Relaxed structures: Fd-3m MgRh2O4(100) on P4/nmm BaHfN2(001)

1 cell of MgRh2O4(100) on 2 of BaHfN2(001), with [01-1] along [110]; the film is strained by −3.3% and −3.3% in the plane and +3.8% along its normal. The learned potential PET-MAD placed the film on the substrate, for up to three pairs of terminations. DFT then relaxed up to 6 Å on each side of the interface, with the rest of the substrate held and the rest of the film rigid, and the same atoms of each slab alone.

The interface (12 Ba, 12 Hf, 11 Mg, 24 N, 44 O and 22 Rh atoms), relaxed in r2SCAN+rVV10:
125
Lattice="4.1228 4.1228 0 -4.1228 4.1228 0 0 0 64" pbc="T T F"
Ba 0.004 2.057 7.474
Ba 0.004 6.18 7.474
N -2.068 4.116 7.822
N 2.055 4.116 7.822
Hf -2.062 4.12 9.786
Hf 2.061 4.12 9.786
N 0 4.122 10.507
N -2.06 6.182 10.509
N 2.062 6.182 10.509
N 0 8.244 10.507
Hf 0.001 2.061 11.218
Hf 0.001 6.183 11.218
N 0 2.061 13.197
N 0 6.184 13.197
Ba -2.061 4.123 13.414
Ba 2.061 4.123 13.414
Ba 0 2.061 15.946
Ba 0 6.184 15.946
N -2.061 4.123 16.164
N 2.061 4.123 16.164
Hf -2.061 4.123 18.143
Hf 2.061 4.123 18.143
N 0 0 18.858
N -2.061 2.061 18.858
N 2.061 2.061 18.858
N 0 4.123 18.858
Hf 0 2.061 19.573
Hf 0 6.184 19.573
N 0 2.061 21.552
N 0 6.184 21.552
Ba -2.061 4.123 21.77
Ba 2.061 4.123 21.77
Ba 0 2.061 24.302
Ba 0 6.184 24.302
N -2.061 4.123 24.519
N 2.061 4.123 24.519
Hf -2.067 4.114 26.488
Hf 2.067 4.123 26.505
N -0.005 4.133 27.169
N -2.04 6.176 27.168
N 2.04 6.183 27.208
N 0.005 8.22 27.236
Hf 0.012 2.07 27.925
Hf -0.01 6.16 27.927
N 0.089 2.163 29.852
N -0.057 6.154 29.948
Ba -2.125 4.042 30.131
Ba 2.099 3.959 30.596
Rh 0.062 6.012 31.846
O 1.98 6.191 31.852
O -1.775 5.469 32.184
Mg -0.923 2.67 33.125
O 2.156 3.569 33.933
O 0.027 5.717 33.934
Rh -1.995 5.712 34.086
Rh 0.037 7.7 34.06
O 0.11 1.524 34.257
O -2.038 3.689 34.324
Mg 1.144 4.667 35.197
O 0.085 7.859 36.137
O -2.046 5.717 36.161
Rh 0.055 1.62 36.31
Rh -2.015 3.688 36.331
O 0.014 3.651 36.483
O 2.148 5.78 36.486
Mg -0.975 6.779 37.418
O 0.023 1.665 38.377
O -1.971 3.655 38.376
Rh 0.057 3.69 38.533
Rh 2.118 5.751 38.534
O 2.085 3.727 38.691
O 0.088 5.716 38.692
Mg -3.035 4.719 39.639
O 0.091 3.726 40.589
O 2.078 5.719 40.589
Rh 2.117 3.692 40.746
Rh 0.054 5.753 40.746
O -1.971 5.787 40.904
O 0.018 7.781 40.905
Mg -0.975 2.659 41.852
O 2.152 3.655 42.801
O 0.023 5.788 42.802
Rh -2.005 5.751 42.959
Rh 0.057 7.813 42.958
O 0.088 1.593 43.117
O -2.038 3.727 43.117
Mg 1.087 4.719 44.065
O -2.045 5.719 45.014
O 0.091 7.848 45.014
Rh 0.054 1.63 45.172
Rh -2.006 3.692 45.171
O 0.018 3.658 45.33
O 2.152 5.787 45.33
Mg -0.975 6.782 46.278
O 0.023 1.665 47.228
O -1.971 3.655 47.227
Rh 0.057 3.69 47.384
Rh 2.118 5.751 47.385
O 2.085 3.727 47.542
O 0.088 5.716 47.543
Mg -3.035 4.719 48.49
O 0.091 3.726 49.44
O 2.078 5.719 49.44
Rh 2.117 3.692 49.597
Rh 0.054 5.753 49.597
O -1.971 5.787 49.755
O 0.018 7.781 49.756
Mg -0.986 2.665 50.708
O 2.146 3.662 51.636
O 0.012 5.796 51.644
Rh -2.01 5.757 51.826
Rh 0.051 7.815 51.801
O -2.045 3.745 51.945
O 0.108 1.587 51.951
Mg 0.99 4.627 52.886
O 0.013 7.832 53.83
O -2.125 5.699 53.93
Rh -0.051 1.629 54.02
O -0.087 3.607 54.092
Rh -2.069 3.657 54.051
O 2.093 5.756 54.077
Mg -0.996 6.783 55.12
O -2.225 3.233 55.932
Rh 2.283 5.541 56.057
O 2.567 3.807 56.532

The strained slab of Fd-3m MgRh2O4(100) alone (11 Mg, 44 O and 22 Rh atoms), relaxed in r2SCAN+rVV10:
77
Lattice="4.1228 4.1228 0 -4.1228 4.1228 0 0 0 38.4" pbc="T T F"
O 1.96 6.142 6.78
Rh 0.199 5.83 7.163
O -1.643 5.522 7.34
Mg -0.972 2.563 8.158
O 0.099 5.68 9.14
O 2.236 3.496 9.218
Rh -1.948 5.66 9.209
Rh 0.09 7.668 9.252
O 0.149 1.494 9.358
O -1.972 3.627 9.439
Mg 1.184 4.594 10.39
O -2.034 5.676 11.312
O 0.12 7.831 11.279
Rh 0.076 1.59 11.446
Rh -1.984 3.652 11.467
O 0.03 3.611 11.635
O 2.169 5.748 11.631
Mg -0.958 6.743 12.558
O 0.043 1.633 13.517
O -1.951 3.622 13.516
Rh 0.076 3.658 13.673
Rh 2.137 5.719 13.674
O 2.105 3.695 13.831
O 0.108 5.684 13.832
Mg -3.016 4.687 14.779
O 0.111 3.693 15.729
O 2.098 5.686 15.729
Rh 2.137 3.659 15.886
Rh 0.074 5.721 15.886
O -1.951 5.755 16.044
O 0.038 7.749 16.045
Mg -0.955 2.627 16.992
O 2.171 3.622 17.941
O 0.043 5.756 17.942
Rh -1.985 5.719 18.099
Rh 0.076 7.78 18.098
O 0.108 1.561 18.257
O -2.018 3.695 18.256
Mg 1.107 4.687 19.205
O -2.025 5.686 20.154
O 0.111 7.816 20.154
Rh 0.074 1.598 20.312
Rh -1.986 3.659 20.311
O 0.038 3.626 20.47
O 2.171 5.755 20.469
Mg -0.955 6.749 21.418
O 0.043 1.633 22.368
O -1.951 3.622 22.367
Rh 0.076 3.658 22.524
Rh 2.137 5.719 22.525
O 2.105 3.695 22.682
O 0.108 5.684 22.683
Mg -3.016 4.687 23.63
O 0.111 3.693 24.58
O 2.098 5.686 24.579
Rh 2.137 3.659 24.737
Rh 0.074 5.721 24.737
O -1.951 5.755 24.895
O 0.038 7.749 24.896
Mg -0.966 2.633 25.848
O 2.166 3.63 26.776
O 0.032 5.763 26.784
Rh 0.071 7.783 26.941
Rh -1.99 5.724 26.966
O 0.128 1.554 27.091
O -2.025 3.713 27.085
Mg 1.01 4.595 28.026
O 0.033 7.799 28.97
O -2.105 5.667 29.07
Rh -0.031 1.597 29.16
Rh -2.049 3.625 29.191
O -0.067 3.575 29.232
O 2.113 5.724 29.216
Mg -0.976 6.751 30.259
O -2.205 3.201 31.072
Rh 2.302 5.508 31.197
O 2.587 3.775 31.672

The interface (12 Ba, 12 Hf, 11 Mg, 24 N, 44 O and 22 Rh atoms), relaxed in r2SCAN+rVV10:
125
Lattice="4.1228 4.1228 0 -4.1228 4.1228 0 0 0 64" pbc="T T F"
Ba 0.004 2.057 7.454
Ba 0.004 6.18 7.454
N -2.068 4.116 7.803
N 2.055 4.116 7.803
Hf -2.062 4.12 9.766
Hf 2.061 4.12 9.766
N 0 4.122 10.487
N -2.06 6.182 10.489
N 2.062 6.182 10.489
N 0 8.244 10.487
Hf 0.001 2.061 11.198
Hf 0.001 6.183 11.198
N 0 2.061 13.177
N 0 6.184 13.177
Ba -2.061 4.123 13.395
Ba 2.061 4.123 13.395
Ba 0 2.061 15.926
Ba 0 6.184 15.926
N -2.061 4.123 16.144
N 2.061 4.123 16.144
Hf -2.061 4.123 18.124
Hf 2.061 4.123 18.124
N 0 0 18.838
N -2.061 2.061 18.838
N 2.061 2.061 18.838
N 0 4.123 18.838
Hf 0 2.061 19.553
Hf 0 6.184 19.553
N 0 2.061 21.533
N 0 6.184 21.533
Ba -2.061 4.123 21.75
Ba 2.061 4.123 21.75
Ba 0 2.061 24.282
Ba 0 6.184 24.282
N -2.061 4.123 24.5
N 2.061 4.123 24.5
Hf -2.067 4.114 26.468
Hf 2.066 4.122 26.485
N -0.006 4.133 27.149
N -2.041 6.176 27.148
N 2.038 6.183 27.189
N 0.004 8.219 27.216
Hf 0.011 2.07 27.906
Hf -0.012 6.16 27.907
N 0.087 2.162 29.832
N -0.06 6.154 29.929
Ba -2.127 4.041 30.111
Ba 2.096 3.959 30.576
Rh 0.058 6.011 31.827
O 1.976 6.189 31.833
O -1.779 5.468 32.165
Mg -0.928 2.669 33.105
O 2.151 3.567 33.913
O 0.022 5.716 33.914
Rh 0.033 7.698 34.041
Rh -1.999 5.71 34.066
O 0.106 1.522 34.238
O -2.042 3.687 34.305
Mg 1.14 4.665 35.178
O -2.05 5.716 36.142
O 0.081 7.857 36.118
Rh 0.05 1.618 36.291
Rh -2.02 3.686 36.311
O 0.009 3.649 36.463
O 2.144 5.778 36.467
Mg -0.979 6.777 37.398
O 0.018 1.664 38.357
O -1.976 3.653 38.356
Rh 0.052 3.688 38.513
Rh 2.113 5.75 38.514
O 2.08 3.725 38.672
O 0.084 5.714 38.672
Mg -3.04 4.717 39.62
O 0.086 3.724 40.569
O 2.073 5.717 40.569
Rh 2.112 3.69 40.726
Rh 0.049 5.751 40.727
O -1.976 5.785 40.885
O 0.014 7.78 40.885
Mg -0.979 2.657 41.833
O 2.147 3.653 42.782
O 0.018 5.786 42.783
Rh -2.01 5.749 42.94
Rh 0.052 7.811 42.939
O 0.084 1.592 43.098
O -2.042 3.725 43.097
Mg 1.083 4.717 44.045
O -2.049 5.717 44.995
O 0.086 7.847 44.995
Rh 0.049 1.628 45.152
Rh -2.011 3.69 45.152
O 0.014 3.657 45.311
O 2.147 5.785 45.31
Mg -0.979 6.78 46.258
O 0.018 1.664 47.208
O -1.976 3.653 47.207
Rh 0.052 3.688 47.364
Rh 2.113 5.75 47.365
O 2.08 3.725 47.523
O 0.084 5.714 47.523
Mg -3.04 4.717 48.471
O 0.086 3.724 49.42
O 2.073 5.717 49.42
Rh 2.112 3.69 49.577
Rh 0.049 5.751 49.578
O -1.976 5.785 49.736
O 0.014 7.78 49.736
Mg -1.003 2.664 50.694
O 2.149 3.666 51.61
O 0.018 5.801 51.629
Rh -1.999 5.769 51.834
Rh 0.052 7.832 51.766
O 0.121 1.613 51.932
O -2.026 3.771 51.961
Mg 0.922 4.54 52.866
O -0.048 7.845 53.756
O 2.073 5.746 53.92
Rh -0.076 1.623 54
Rh -2.168 3.609 54.044
O -2.121 5.684 53.975
O -0.169 3.605 54.161
Mg -0.72 6.697 55.204
O -2.822 2.9 55.837
Rh 2.149 5.275 55.83
O 2.53 3.685 56.548

The strained slab of Fd-3m MgRh2O4(100) alone (11 Mg, 44 O and 22 Rh atoms), relaxed in r2SCAN+rVV10:
77
Lattice="4.1228 4.1228 0 -4.1228 4.1228 0 0 0 38.4" pbc="T T F"
O -0.289 3.798 6.815
Rh 0.082 5.543 7.196
O 0.346 7.399 7.35
Mg -0.973 2.604 8.135
O 2.299 3.558 9.203
Rh -1.885 5.707 9.248
O 0.106 5.696 9.172
Rh 0.131 7.739 9.21
O 0.16 1.524 9.346
O -1.963 3.648 9.445
Mg 1.198 4.595 10.392
O -2.044 5.675 11.269
O 0.106 7.832 11.311
Rh 0.072 1.596 11.44
Rh -1.991 3.655 11.467
O 0.036 3.625 11.631
O 2.176 5.764 11.634
Mg -0.954 6.749 12.557
O 0.034 1.63 13.515
O -1.96 3.619 13.514
Rh 0.068 3.654 13.671
Rh 2.129 5.715 13.672
O 2.096 3.691 13.829
O 0.1 5.68 13.83
Mg -3.024 4.683 14.777
O 0.102 3.69 15.727
O 2.089 5.683 15.727
Rh 2.128 3.656 15.884
Rh 0.065 5.717 15.884
O -1.96 5.751 16.042
O 0.03 7.745 16.043
Mg -0.963 2.623 16.991
O 2.163 3.619 17.939
O 0.034 5.752 17.941
Rh -1.994 5.715 18.098
Rh 0.068 7.777 18.096
O 0.1 1.558 18.255
O -2.027 3.691 18.255
Mg 1.099 4.683 19.203
O -2.034 5.683 20.152
O 0.102 7.813 20.153
Rh 0.065 1.594 20.31
Rh -1.995 3.656 20.31
O 0.03 3.623 20.469
O 2.163 5.751 20.468
Mg -0.963 6.746 21.416
O 0.034 1.63 22.366
O -1.96 3.619 22.365
Rh 0.068 3.654 22.522
Rh 2.129 5.715 22.523
O 2.096 3.691 22.68
O 0.1 5.68 22.681
Mg -3.024 4.683 23.628
O 0.102 3.69 24.578
O 2.089 5.683 24.578
Rh 2.128 3.656 24.735
Rh 0.065 5.717 24.736
O -1.96 5.751 24.893
O 0.03 7.745 24.894
Mg -0.987 2.63 25.851
O 2.165 3.632 26.768
O 0.034 5.766 26.787
Rh 0.068 7.798 26.924
Rh -1.983 5.735 26.992
O 0.137 1.579 27.09
O -2.01 3.737 27.119
Mg 0.938 4.506 28.024
O -0.033 7.811 28.913
O -2.105 5.65 29.133
O 2.089 5.712 29.077
Rh -0.06 1.589 29.158
Rh -2.152 3.575 29.202
O -0.153 3.571 29.319
Mg -0.704 6.662 30.362
O -2.806 2.866 30.995
Rh 2.165 5.24 30.988
O 2.546 3.651 31.706
